Relaxed structures from a DFT study of an adatom of Co on free-standing monolayer phosphorene

They can include metastable forms and reference structures, such as a clean host or a free molecule. Learned potentials proposed many of the starting structures, and made any amorphous part.

A slab (CoP256, charge +1, net moment 2 μB), relaxed in r2SCAN+rVV10:
257
Lattice="26.3023 0 0 0 36.6953 0 0 0 18" pbc="T T F"
P 0 36.313 7.334
P 0 31.551 7.411
P 1.656 34.841 7.382
P 24.647 34.841 7.382
P 4.953 34.814 7.529
P 21.35 34.813 7.528
P 3.315 36.297 7.494
P 22.988 36.296 7.493
P 1.643 2.722 7.599
P 4.931 2.708 7.613
P 8.221 2.708 7.62
P 11.508 2.708 7.625
P 14.795 2.709 7.623
P 18.081 2.708 7.618
P 21.371 2.708 7.612
P 24.659 2.722 7.599
P 0 4.189 7.623
P 3.292 4.183 7.632
P 6.576 4.177 7.638
P 9.864 4.18 7.638
P 13.151 4.181 7.638
P 16.438 4.181 7.637
P 19.727 4.177 7.638
P 23.011 4.183 7.632
P 1.697 30.148 7.565
P 24.605 30.149 7.565
P 3.267 31.702 7.62
P 6.578 31.712 7.641
P 9.863 31.701 7.647
P 16.439 31.702 7.647
P 19.724 31.712 7.641
P 23.035 31.702 7.62
P 8.233 34.808 7.599
P 11.512 34.807 7.62
P 14.79 34.807 7.618
P 18.069 34.808 7.596
P 6.598 36.288 7.565
P 9.874 36.282 7.605
P 13.15 36.281 7.614
P 16.429 36.282 7.604
P 19.705 36.288 7.563
P 1.645 7.297 7.682
P 4.931 7.293 7.681
P 8.218 7.29 7.679
P 11.507 7.29 7.678
P 14.795 7.29 7.677
P 18.084 7.29 7.678
P 21.372 7.293 7.68
P 24.658 7.297 7.682
P 0 8.765 7.688
P 3.289 8.765 7.689
P 6.575 8.761 7.69
P 9.862 8.76 7.69
P 13.151 8.76 7.689
P 16.44 8.76 7.689
P 19.727 8.761 7.69
P 23.013 8.765 7.689
P 1.644 11.88 7.715
P 4.932 11.878 7.714
P 8.22 11.876 7.713
P 11.507 11.875 7.712
P 14.795 11.875 7.712
P 18.083 11.877 7.713
P 21.37 11.878 7.714
P 24.658 11.88 7.715
P 0 13.349 7.717
P 3.289 13.348 7.717
P 6.577 13.347 7.718
P 9.864 13.346 7.717
P 13.151 13.345 7.717
P 16.438 13.346 7.717
P 19.726 13.347 7.717
P 23.014 13.348 7.717
P 1.645 16.465 7.724
P 4.934 16.465 7.724
P 8.221 16.465 7.725
P 11.508 16.465 7.725
P 14.794 16.465 7.725
P 18.081 16.465 7.725
P 21.369 16.465 7.724
P 24.658 16.465 7.724
P 0 17.934 7.724
P 3.289 17.935 7.724
P 6.578 17.935 7.725
P 9.865 17.936 7.726
P 13.151 17.936 7.726
P 16.437 17.936 7.726
P 19.725 17.935 7.725
P 23.013 17.935 7.724
P 1.646 21.049 7.714
P 24.656 21.049 7.714
P 4.936 21.051 7.718
P 8.224 21.054 7.721
P 11.509 21.058 7.723
P 14.794 21.058 7.723
P 18.079 21.054 7.721
P 21.366 21.051 7.718
P 0 22.516 7.71
P 3.29 22.518 7.713
P 6.579 22.523 7.718
P 9.865 22.528 7.719
P 13.151 22.529 7.72
P 16.438 22.528 7.719
P 19.724 22.523 7.718
P 23.012 22.518 7.713
P 1.652 25.623 7.674
P 4.942 25.629 7.69
P 8.222 25.648 7.701
P 18.081 25.648 7.701
P 21.36 25.63 7.69
P 24.65 25.623 7.674
P 11.508 25.651 7.704
P 14.795 25.651 7.704
P 0 27.085 7.658
P 3.297 27.093 7.673
P 6.574 27.113 7.686
P 9.863 27.12 7.696
P 13.151 27.122 7.697
P 16.439 27.12 7.695
P 19.728 27.113 7.686
P 23.006 27.093 7.673
P 8.216 30.233 7.658
P 11.506 30.228 7.664
P 14.796 30.229 7.664
P 18.086 30.234 7.658
P 4.928 30.253 7.656
P 21.375 30.253 7.656
P 13.151 31.699 7.651
P 0 0.371 9.457
P 0 32.413 9.461
P 1.518 33.989 9.461
P 24.784 33.989 9.461
P 3.289 0.354 9.612
P 23.013 0.354 9.611
P 4.925 34.054 9.643
P 21.377 34.054 9.643
P 6.579 0.386 9.669
P 9.864 0.402 9.7
P 13.152 0.406 9.706
P 16.438 0.401 9.699
P 19.724 0.385 9.667
P 1.65 1.823 9.666
P 4.921 1.839 9.687
P 21.381 1.839 9.686
P 24.652 1.823 9.666
P 8.214 1.866 9.703
P 11.506 1.875 9.712
P 14.797 1.875 9.71
P 18.088 1.866 9.7
P 0 4.978 9.726
P 3.286 4.975 9.735
P 6.574 4.972 9.74
P 9.863 4.975 9.74
P 13.151 4.976 9.74
P 16.44 4.975 9.74
P 19.728 4.972 9.74
P 23.016 4.975 9.735
P 0 27.938 9.733
P 1.639 29.409 9.687
P 4.92 29.429 9.749
P 21.382 29.43 9.749
P 24.664 29.41 9.687
P 9.855 32.541 9.731
P 13.151 32.536 9.736
P 16.447 32.542 9.73
P 3.256 32.613 9.704
P 6.556 32.563 9.718
P 19.746 32.563 9.718
P 23.046 32.613 9.704
P 8.215 34.021 9.705
P 11.505 34.007 9.721
P 14.796 34.008 9.719
P 18.087 34.023 9.703
P 1.644 6.446 9.761
P 4.931 6.444 9.762
P 8.218 6.444 9.761
P 11.507 6.446 9.76
P 14.796 6.446 9.76
P 18.084 6.444 9.76
P 21.371 6.444 9.761
P 24.658 6.446 9.761
P 0 9.574 9.784
P 3.288 9.573 9.786
P 6.576 9.57 9.787
P 9.863 9.568 9.787
P 13.151 9.567 9.786
P 16.439 9.568 9.786
P 19.727 9.57 9.787
P 23.014 9.573 9.785
P 1.644 11.043 9.8
P 4.933 11.042 9.8
P 8.22 11.04 9.799
P 11.507 11.038 9.798
P 14.795 11.038 9.798
P 18.082 11.04 9.798
P 21.37 11.042 9.799
P 24.658 11.043 9.8
P 0 14.168 9.808
P 3.289 14.168 9.809
P 6.577 14.167 9.81
P 9.864 14.165 9.81
P 13.151 14.164 9.81
P 16.438 14.165 9.81
P 19.726 14.167 9.809
P 23.014 14.168 9.809
P 1.644 15.638 9.812
P 4.933 15.638 9.813
P 8.221 15.637 9.814
P 11.508 15.636 9.814
P 14.794 15.636 9.813
P 18.081 15.637 9.813
P 21.369 15.638 9.813
P 24.658 15.638 9.812
P 0 18.762 9.812
P 3.289 18.762 9.813
P 6.578 18.762 9.815
P 9.865 18.763 9.816
P 13.151 18.764 9.815
P 16.437 18.763 9.815
P 19.725 18.762 9.815
P 23.013 18.762 9.813
P 1.644 20.232 9.807
P 4.933 20.232 9.81
P 8.221 20.233 9.813
P 11.508 20.235 9.814
P 14.795 20.235 9.814
P 18.081 20.233 9.812
P 21.369 20.232 9.81
P 24.658 20.232 9.807
P 0 23.355 9.794
P 3.288 23.356 9.797
P 6.579 23.356 9.805
P 9.864 23.364 9.806
P 13.151 23.365 9.806
P 16.438 23.364 9.805
P 19.724 23.356 9.804
P 23.014 23.356 9.797
P 1.644 24.825 9.775
P 4.934 24.825 9.788
P 8.219 24.832 9.796
P 11.507 24.836 9.798
P 14.796 24.836 9.798
P 18.084 24.832 9.795
P 21.369 24.825 9.787
P 24.659 24.825 9.775
P 3.287 27.948 9.752
P 23.015 27.948 9.752
P 6.568 27.962 9.769
P 9.859 27.961 9.78
P 13.151 27.961 9.782
P 16.444 27.962 9.779
P 19.734 27.962 9.769
P 8.212 29.432 9.758
P 11.505 29.431 9.765
P 14.797 29.432 9.765
P 18.09 29.433 9.757
Co 0 35.221 10.666

A slab (CoP144, net moment 1 μB), relaxed in rev-vdW-DF2:
145
Lattice="19.8523 0 0 0 27.2467 0 0 0 18" pbc="T T F"
P 1.664 25.38 7.429
P 18.189 25.38 7.428
P 0 26.875 7.356
P 0 22.242 7.546
P 4.98 25.368 7.529
P 14.873 25.368 7.527
P 3.327 26.868 7.511
P 13.221 26.868 7.55
P 16.526 26.868 7.51
P 4.961 2.676 7.622
P 8.271 2.687 7.613
P 11.581 2.687 7.613
P 14.891 2.676 7.62
P 9.926 4.181 7.65
P 1.68 20.788 7.64
P 18.172 20.788 7.64
P 3.299 22.323 7.642
P 6.618 22.307 7.629
P 9.926 22.3 7.621
P 13.235 22.306 7.628
P 16.554 22.323 7.642
P 8.278 25.367 7.564
P 11.574 25.367 7.563
P 6.631 26.868 7.551
P 9.926 26.865 7.566
P 1.654 2.644 7.657
P 18.199 2.644 7.656
P 0 4.133 7.677
P 3.296 4.154 7.671
P 6.611 4.176 7.657
P 13.241 4.176 7.655
P 16.556 4.154 7.67
P 1.653 7.198 7.729
P 4.959 7.202 7.722
P 8.27 7.206 7.715
P 11.582 7.206 7.715
P 14.893 7.202 7.72
P 18.2 7.198 7.729
P 0 8.691 7.739
P 3.305 8.693 7.738
P 6.613 8.697 7.734
P 9.926 8.698 7.732
P 13.239 8.697 7.733
P 16.548 8.693 7.737
P 0 13.233 7.749
P 3.308 13.233 7.75
P 9.926 13.233 7.75
P 16.544 13.233 7.749
P 1.656 16.281 7.73
P 4.965 16.275 7.734
P 8.27 16.28 7.734
P 11.582 16.28 7.734
P 14.887 16.275 7.733
P 18.197 16.281 7.73
P 0 17.772 7.716
P 3.313 17.77 7.716
P 6.615 17.773 7.717
P 9.926 17.771 7.717
P 13.237 17.772 7.716
P 16.539 17.77 7.715
P 4.954 20.825 7.667
P 8.269 20.809 7.658
P 11.583 20.809 7.658
P 14.899 20.825 7.667
P 1.654 11.74 7.752
P 4.962 11.74 7.752
P 8.272 11.74 7.751
P 11.58 11.74 7.75
P 14.89 11.74 7.751
P 18.198 11.74 7.752
P 6.617 13.233 7.751
P 13.235 13.233 7.751
P 0 0.254 9.552
P 1.547 24.666 9.586
P 18.305 24.665 9.586
P 3.325 0.31 9.666
P 16.527 0.31 9.664
P 6.624 0.365 9.689
P 9.926 0.377 9.699
P 13.229 0.365 9.688
P 1.647 1.769 9.75
P 4.952 1.835 9.721
P 14.9 1.835 9.72
P 18.205 1.769 9.749
P 8.27 1.865 9.719
P 11.583 1.865 9.719
P 0 23.072 9.678
P 6.609 23.138 9.73
P 9.927 23.123 9.727
P 13.243 23.137 9.729
P 3.284 23.204 9.739
P 16.569 23.205 9.739
P 4.971 24.647 9.673
P 8.275 24.617 9.7
P 11.579 24.617 9.699
P 14.881 24.647 9.672
P 0 4.887 9.81
P 3.308 4.892 9.81
P 6.617 4.899 9.8
P 9.926 4.903 9.795
P 13.236 4.899 9.799
P 16.544 4.892 9.808
P 1.652 6.384 9.841
P 4.96 6.39 9.834
P 8.27 6.396 9.828
P 11.582 6.395 9.827
P 14.892 6.39 9.833
P 18.2 6.384 9.841
P 0 18.585 9.827
P 3.309 18.583 9.828
P 6.614 18.587 9.829
P 9.926 18.583 9.829
P 13.238 18.587 9.828
P 16.544 18.582 9.827
P 1.654 20.078 9.789
P 4.959 20.082 9.804
P 8.271 20.078 9.799
P 11.581 20.078 9.799
P 14.893 20.082 9.804
P 18.198 20.078 9.789
P 0 9.461 9.868
P 3.307 9.461 9.868
P 6.616 9.459 9.865
P 9.926 9.458 9.864
P 13.236 9.459 9.864
P 16.545 9.46 9.866
P 1.654 10.956 9.875
P 4.962 10.955 9.874
P 8.272 10.953 9.873
P 11.581 10.953 9.872
P 14.89 10.954 9.873
P 18.198 10.956 9.874
P 0 14.023 9.87
P 3.308 14.022 9.871
P 6.618 14.019 9.873
P 9.926 14.022 9.872
P 13.234 14.019 9.873
P 16.545 14.022 9.87
P 1.654 15.517 9.862
P 4.964 15.514 9.865
P 8.271 15.515 9.864
P 11.581 15.515 9.864
P 14.888 15.514 9.864
P 18.198 15.517 9.861
Co 0 25.694 10.644

A slab (CoP256, net moment 1 μB), relaxed in r2SCAN+rVV10:
257
Lattice="26.3023 0 0 0 36.6953 0 0 0 18" pbc="T T F"
P 0 36.3 7.366
P 1.649 34.823 7.45
P 4.95 34.813 7.54
P 21.352 34.813 7.541
P 24.653 34.823 7.451
P 3.303 36.285 7.524
P 22.999 36.284 7.525
P 1.643 2.695 7.65
P 4.93 2.719 7.623
P 8.219 2.728 7.616
P 11.508 2.731 7.616
P 14.795 2.731 7.616
P 18.084 2.728 7.616
P 21.372 2.719 7.624
P 9.862 4.201 7.648
P 13.151 4.202 7.648
P 16.441 4.201 7.649
P 0 31.628 7.561
P 6.575 31.688 7.647
P 9.863 31.677 7.638
P 13.151 31.676 7.641
P 16.44 31.678 7.64
P 19.727 31.688 7.648
P 8.23 34.813 7.579
P 11.512 34.812 7.591
P 14.791 34.812 7.591
P 18.072 34.813 7.579
P 6.592 36.291 7.559
P 9.872 36.285 7.579
P 13.151 36.285 7.588
P 16.431 36.285 7.583
P 19.71 36.29 7.56
P 24.659 2.695 7.651
P 0 4.163 7.678
P 3.278 4.177 7.673
P 6.57 4.195 7.656
P 19.732 4.194 7.658
P 23.025 4.177 7.674
P 4.928 7.304 7.742
P 8.217 7.31 7.733
P 11.506 7.314 7.728
P 14.796 7.314 7.729
P 18.086 7.31 7.733
P 21.375 7.304 7.742
P 0 27.094 7.75
P 1.67 30.191 7.652
P 4.922 30.23 7.686
P 8.214 30.212 7.677
P 11.506 30.206 7.674
P 14.797 30.207 7.675
P 18.088 30.212 7.678
P 21.38 30.23 7.687
P 24.632 30.191 7.653
P 3.278 31.703 7.657
P 23.024 31.703 7.658
P 1.643 7.299 7.75
P 24.66 7.3 7.751
P 0 8.769 7.78
P 3.284 8.771 7.777
P 6.57 8.776 7.771
P 9.86 8.781 7.766
P 13.151 8.784 7.764
P 16.442 8.781 7.767
P 19.732 8.776 7.772
P 23.019 8.771 7.778
P 1.644 11.888 7.838
P 4.93 11.889 7.836
P 8.218 11.89 7.833
P 11.507 11.891 7.832
P 14.796 11.891 7.832
P 18.084 11.89 7.834
P 21.372 11.889 7.836
P 24.659 11.888 7.839
P 0 22.513 7.843
P 3.288 22.513 7.844
P 6.576 22.512 7.846
P 9.863 22.513 7.846
P 13.151 22.513 7.846
P 16.439 22.513 7.846
P 19.726 22.512 7.846
P 23.014 22.513 7.844
P 1.645 25.626 7.783
P 4.933 25.623 7.786
P 8.217 25.626 7.788
P 11.506 25.624 7.787
P 14.796 25.624 7.787
P 18.085 25.626 7.788
P 21.369 25.623 7.787
P 24.657 25.626 7.784
P 3.291 27.093 7.752
P 6.573 27.096 7.753
P 9.862 27.094 7.754
P 13.152 27.093 7.753
P 16.441 27.094 7.755
P 19.729 27.096 7.754
P 23.011 27.094 7.753
P 0 13.357 7.859
P 3.287 13.358 7.858
P 6.574 13.358 7.857
P 9.862 13.359 7.855
P 13.151 13.36 7.855
P 16.44 13.359 7.856
P 19.728 13.358 7.857
P 23.016 13.358 7.858
P 1.644 16.466 7.883
P 4.932 16.466 7.883
P 8.219 16.467 7.883
P 11.507 16.466 7.883
P 14.795 16.467 7.884
P 18.083 16.467 7.884
P 21.371 16.467 7.884
P 24.659 16.466 7.884
P 0 17.935 7.884
P 3.288 17.935 7.884
P 6.575 17.936 7.885
P 9.863 17.936 7.885
P 13.151 17.936 7.885
P 16.439 17.936 7.885
P 19.727 17.936 7.885
P 23.015 17.936 7.884
P 1.644 21.044 7.863
P 4.932 21.043 7.864
P 8.22 21.043 7.865
P 11.507 21.043 7.866
P 14.795 21.044 7.866
P 18.083 21.043 7.866
P 21.371 21.043 7.865
P 24.658 21.044 7.864
P 0 0.29 9.529
P 3.303 0.343 9.641
P 22.999 0.342 9.642
P 0 32.476 9.646
P 1.52 34.069 9.581
P 24.782 34.068 9.582
P 6.583 0.39 9.661
P 9.866 0.404 9.674
P 13.152 0.408 9.681
P 16.436 0.404 9.677
P 19.719 0.389 9.662
P 1.639 1.782 9.707
P 4.923 1.838 9.689
P 21.379 1.838 9.689
P 24.664 1.782 9.708
P 8.218 1.867 9.69
P 11.507 1.875 9.693
P 14.796 1.875 9.693
P 18.085 1.867 9.69
P 9.86 32.545 9.71
P 13.151 32.54 9.714
P 16.442 32.545 9.712
P 3.26 32.629 9.715
P 6.565 32.565 9.713
P 19.737 32.565 9.713
P 23.042 32.629 9.716
P 4.935 34.049 9.65
P 8.222 34.019 9.682
P 11.508 34.01 9.69
P 14.794 34.009 9.69
P 18.08 34.019 9.682
P 21.367 34.049 9.651
P 0 4.952 9.783
P 3.288 4.956 9.78
P 6.576 4.963 9.767
P 9.864 4.969 9.76
P 13.151 4.971 9.759
P 16.438 4.969 9.761
P 19.726 4.963 9.769
P 23.014 4.956 9.781
P 1.643 6.424 9.819
P 4.93 6.43 9.811
P 8.218 6.435 9.802
P 11.507 6.44 9.797
P 14.795 6.44 9.798
P 18.084 6.435 9.802
P 21.373 6.429 9.812
P 24.66 6.424 9.82
P 0 27.97 9.817
P 3.286 27.969 9.82
P 6.57 27.972 9.822
P 9.861 27.967 9.824
P 13.151 27.967 9.822
P 16.441 27.968 9.824
P 19.732 27.972 9.823
P 23.016 27.969 9.821
P 1.644 29.44 9.771
P 4.927 29.443 9.791
P 8.217 29.438 9.787
P 11.507 29.436 9.786
P 14.796 29.436 9.786
P 18.085 29.438 9.787
P 21.375 29.443 9.791
P 24.659 29.44 9.772
P 0 9.557 9.885
P 3.287 9.557 9.884
P 6.575 9.556 9.879
P 9.863 9.558 9.875
P 13.151 9.558 9.874
P 16.44 9.557 9.875
P 19.728 9.557 9.879
P 23.015 9.557 9.884
P 1.644 11.028 9.913
P 4.931 11.027 9.911
P 8.218 11.027 9.907
P 11.507 11.028 9.906
P 14.796 11.028 9.906
P 18.084 11.027 9.908
P 21.371 11.027 9.911
P 24.659 11.028 9.914
P 0 23.372 9.919
P 3.287 23.372 9.919
P 6.576 23.37 9.922
P 9.863 23.372 9.921
P 13.151 23.372 9.922
P 16.44 23.372 9.922
P 19.727 23.37 9.922
P 23.016 23.372 9.92
P 1.643 24.843 9.891
P 4.932 24.841 9.893
P 8.218 24.842 9.894
P 11.507 24.843 9.894
P 14.796 24.842 9.894
P 18.084 24.842 9.895
P 21.371 24.841 9.894
P 24.659 24.843 9.891
P 0 14.161 9.957
P 3.288 14.16 9.957
P 6.575 14.16 9.956
P 9.863 14.159 9.955
P 13.151 14.159 9.955
P 16.44 14.159 9.956
P 19.727 14.16 9.957
P 23.015 14.16 9.957
P 1.644 15.632 9.97
P 4.931 15.631 9.969
P 8.219 15.631 9.969
P 11.507 15.63 9.969
P 14.795 15.63 9.969
P 18.083 15.631 9.969
P 21.371 15.632 9.97
P 24.659 15.632 9.97
P 0 18.767 9.971
P 3.287 18.767 9.971
P 6.575 18.767 9.972
P 9.863 18.766 9.973
P 13.151 18.767 9.973
P 16.439 18.766 9.973
P 19.727 18.767 9.972
P 23.015 18.767 9.972
P 1.644 20.239 9.962
P 4.931 20.238 9.962
P 8.219 20.238 9.963
P 11.507 20.238 9.964
P 14.795 20.238 9.964
P 18.083 20.238 9.964
P 21.371 20.238 9.963
P 24.659 20.239 9.962
Co 0 35.176 10.634

A slab (CoP144, charge -1), relaxed in rev-vdW-DF2:
145
Lattice="19.8523 0 0 0 27.2467 0 0 0 18" pbc="T T F"
P -0.001 22.177 7.36
P 1.645 25.378 7.44
P 18.208 25.378 7.44
P 0 26.887 7.364
P 1.699 20.746 7.519
P 18.153 20.745 7.519
P 3.293 22.314 7.545
P 9.926 22.307 7.547
P 16.56 22.313 7.544
P 4.962 25.373 7.501
P 8.271 25.372 7.519
P 11.582 25.372 7.519
P 14.89 25.373 7.499
P 3.303 26.862 7.512
P 6.619 26.867 7.515
P 9.926 26.863 7.527
P 13.234 26.867 7.514
P 16.549 26.862 7.51
P 1.662 2.649 7.596
P 18.19 2.649 7.595
P 4.958 2.681 7.556
P 8.271 2.684 7.555
P 11.582 2.684 7.555
P 14.894 2.681 7.556
P 0 4.131 7.604
P 3.304 4.17 7.583
P 6.612 4.173 7.588
P 9.926 4.176 7.582
P 13.24 4.173 7.588
P 16.548 4.17 7.583
P 1.652 7.198 7.632
P 4.964 7.207 7.626
P 8.269 7.213 7.621
P 11.583 7.213 7.621
P 14.889 7.207 7.626
P 18.201 7.198 7.631
P 0 8.694 7.641
P 3.305 8.694 7.64
P 6.615 8.706 7.638
P 9.926 8.704 7.637
P 13.237 8.706 7.638
P 16.548 8.694 7.639
P 8.272 11.739 7.65
P 11.581 11.739 7.65
P 0 13.233 7.64
P 3.306 13.233 7.642
P 6.616 13.231 7.647
P 9.926 13.232 7.646
P 13.236 13.231 7.647
P 16.546 13.233 7.642
P 1.656 16.272 7.624
P 4.965 16.265 7.629
P 8.27 16.271 7.629
P 11.583 16.271 7.629
P 14.887 16.265 7.629
P 18.196 16.272 7.624
P 0 17.763 7.582
P 3.314 17.76 7.593
P 6.615 17.763 7.606
P 9.926 17.761 7.61
P 13.238 17.763 7.605
P 16.538 17.76 7.593
P 4.954 20.821 7.567
P 8.269 20.817 7.569
P 11.583 20.817 7.569
P 14.897 20.821 7.567
P 6.614 22.308 7.552
P 13.238 22.308 7.552
P 1.653 11.74 7.653
P 4.96 11.74 7.651
P 14.892 11.74 7.651
P 18.199 11.74 7.652
P 0 22.992 9.498
P 0.001 0.25 9.572
P 6.613 0.38 9.645
P 13.239 0.38 9.644
P 1.473 24.625 9.594
P 4.945 24.612 9.626
P 8.266 24.601 9.645
P 11.587 24.601 9.645
P 14.908 24.612 9.625
P 18.38 24.625 9.594
P 3.305 0.339 9.655
P 16.547 0.338 9.653
P 9.926 0.384 9.654
P 1.635 1.811 9.691
P 18.218 1.811 9.69
P 4.943 1.852 9.664
P 8.268 1.872 9.664
P 11.585 1.872 9.664
P 14.909 1.852 9.664
P 0 4.895 9.732
P 3.311 4.905 9.72
P 6.617 4.916 9.725
P 9.926 4.921 9.718
P 13.235 4.916 9.725
P 16.542 4.905 9.72
P 1.652 6.394 9.747
P 4.96 6.406 9.742
P 8.27 6.412 9.737
P 11.582 6.412 9.737
P 14.892 6.406 9.742
P 18.201 6.394 9.747
P 0 18.574 9.7
P 3.305 18.57 9.708
P 6.611 18.575 9.717
P 9.926 18.571 9.721
P 13.241 18.575 9.717
P 16.547 18.57 9.708
P 1.652 20.069 9.684
P 4.955 20.069 9.699
P 8.27 20.063 9.701
P 11.582 20.063 9.701
P 14.897 20.068 9.699
P 18.2 20.068 9.684
P 6.6 23.119 9.661
P 9.926 23.113 9.658
P 13.253 23.119 9.661
P 3.254 23.173 9.653
P 16.599 23.173 9.653
P 0 9.464 9.77
P 3.307 9.463 9.768
P 6.616 9.467 9.768
P 9.926 9.466 9.768
P 13.236 9.467 9.768
P 16.545 9.463 9.768
P 1.654 10.958 9.778
P 4.96 10.959 9.775
P 8.272 10.96 9.774
P 11.58 10.96 9.774
P 14.892 10.959 9.775
P 18.198 10.958 9.778
P 0 14.024 9.763
P 3.305 14.023 9.764
P 6.617 14.015 9.769
P 9.926 14.019 9.767
P 13.235 14.015 9.769
P 16.547 14.023 9.764
P 1.652 15.52 9.763
P 4.964 15.512 9.762
P 8.27 15.511 9.761
P 11.582 15.511 9.76
P 14.888 15.512 9.762
P 18.2 15.52 9.763
Co 0.001 25.728 10.64
